Relaxed structures: P-3m1 Ta2C(0001) on Fm-3m KF(100)

5 cells of Ta2C(0001) on 3 of KF(100), with [1-100] along [001]; the film is strained by +2.0% and −1.8% in the plane and +0.1% along its normal. The learned potential PET-MAD placed the film on the substrate, for up to three pairs of terminations. DFT then relaxed up to 6 Å on each side of the interface, with the rest of the substrate held and the rest of the film rigid, and the same atoms of each slab alone.

The interface (15 C, 21 F, 21 K and 30 Ta atoms), relaxed in r2SCAN+rVV10:
87
Lattice="3.7311 3.7311 0 -7.4622 3.7311 0 0 0 44.8" pbc="T T F"
K 0 0 6.663
F -1.866 1.864 6.685
K -3.731 3.731 6.663
K 0 3.731 6.663
F -5.597 5.595 6.685
F -1.866 5.595 6.685
F 0.004 0.005 9.296
K -1.857 1.873 9.309
F -3.728 3.736 9.296
F 0.004 3.737 9.296
K -5.588 5.604 9.309
K -1.857 5.604 9.309
K 0 0 11.953
F -1.866 1.866 11.953
F 1.866 1.866 11.953
K -3.731 3.731 11.953
K 0 3.731 11.953
F -1.866 5.597 11.953
F 0 0 14.591
K -1.866 1.866 14.591
K 1.866 1.866 14.591
F -3.731 3.731 14.591
F 0 3.731 14.591
K -1.866 5.597 14.591
K 0 0 17.229
F -1.866 1.866 17.229
F 1.866 1.866 17.229
K -3.731 3.731 17.229
K 0 3.731 17.229
F -1.866 5.597 17.229
K -1.859 5.59 19.762
F -0.045 0.041 19.914
K -1.882 1.878 19.909
F -3.725 3.727 19.86
F 0.055 3.672 19.907
K -5.574 5.569 19.908
F -1.832 5.581 22.14
K -3.712 3.724 22.724
K -0.088 3.821 22.747
K -3.593 7.324 22.746
F -1.573 1.583 23.471
F 1.637 2.097 23.467
Ta -1.468 1.538 25.654
Ta 1.592 2.207 25.655
Ta -3.675 3.728 25.939
Ta -0.73 4.498 25.916
Ta -2.909 6.676 25.916
C 0.291 1.015 26.981
C 1.065 3.971 26.98
C -4.932 2.479 27.131
C -1.932 3.207 27.085
C -4.206 5.48 27.082
Ta -0.181 2.716 28.247
Ta 2.764 3.503 28.245
Ta -3.17 1.963 28.306
Ta -5.45 4.246 28.305
Ta -2.453 4.963 28.357
Ta -1.485 1.446 30.746
Ta 1.5 2.192 30.746
Ta -3.724 3.685 30.746
Ta -0.739 4.431 30.746
Ta -2.977 6.67 30.746
C 0.256 0.949 31.999
C -1.982 3.187 31.999
C 1.002 3.934 31.999
C -4.221 5.426 31.999
C -1.236 6.172 31.999
Ta -3.226 1.944 33.253
Ta -0.241 2.69 33.253
Ta 2.744 3.436 33.253
Ta -5.465 4.182 33.253
Ta -2.48 4.929 33.253
Ta -1.513 1.413 35.664
Ta 1.472 2.159 35.664
Ta -3.752 3.651 35.664
Ta -0.767 4.397 35.664
Ta -3.006 6.636 35.664
C 0.226 0.917 36.911
C -2.012 3.155 36.911
C 0.973 3.901 36.911
C -4.251 5.394 36.911
C -1.266 6.14 36.911
Ta -3.253 1.914 38.177
Ta -0.268 2.66 38.177
Ta 2.717 3.406 38.177
Ta -5.492 4.152 38.177
Ta -2.507 4.899 38.177

The strained slab of P-3m1 Ta2C(0001) alone (15 C and 30 Ta atoms), relaxed in r2SCAN+rVV10:
45
Lattice="3.7311 3.7311 0 -7.4622 3.7311 0 0 0 25.6" pbc="T T F"
Ta -1.411 1.502 6.631
Ta 1.574 2.249 6.631
Ta -3.65 3.741 6.631
Ta -0.665 4.487 6.631
Ta -2.903 6.726 6.631
C 0.323 1.004 7.85
C -4.9 2.496 7.85
C -1.916 3.242 7.85
C 1.069 3.988 7.85
C -4.154 5.481 7.85
Ta -3.164 1.996 9.092
Ta -0.179 2.742 9.092
Ta 2.806 3.488 9.092
Ta -5.403 4.235 9.092
Ta -2.418 4.981 9.092
Ta -1.46 1.457 11.547
Ta 1.524 2.203 11.547
Ta -3.699 3.695 11.547
Ta -0.714 4.441 11.547
Ta -2.953 6.68 11.547
C 0.281 0.959 12.801
C -1.958 3.198 12.801
C 1.027 3.944 12.801
C -4.197 5.436 12.801
C -1.212 6.183 12.801
Ta -3.202 1.954 14.054
Ta -0.217 2.7 14.054
Ta 2.768 3.447 14.054
Ta -5.44 4.193 14.054
Ta -2.455 4.939 14.054
Ta -1.489 1.423 16.466
Ta 1.496 2.169 16.466
Ta -3.727 3.662 16.466
Ta -0.743 4.408 16.466
Ta -2.981 6.646 16.466
C 0.251 0.927 17.713
C -1.988 3.166 17.713
C 0.997 3.912 17.713
C -4.226 5.404 17.713
C -1.242 6.151 17.713
Ta -3.229 1.924 18.978
Ta -0.244 2.67 18.978
Ta 2.741 3.417 18.978
Ta -5.467 4.163 18.978
Ta -2.483 4.909 18.978
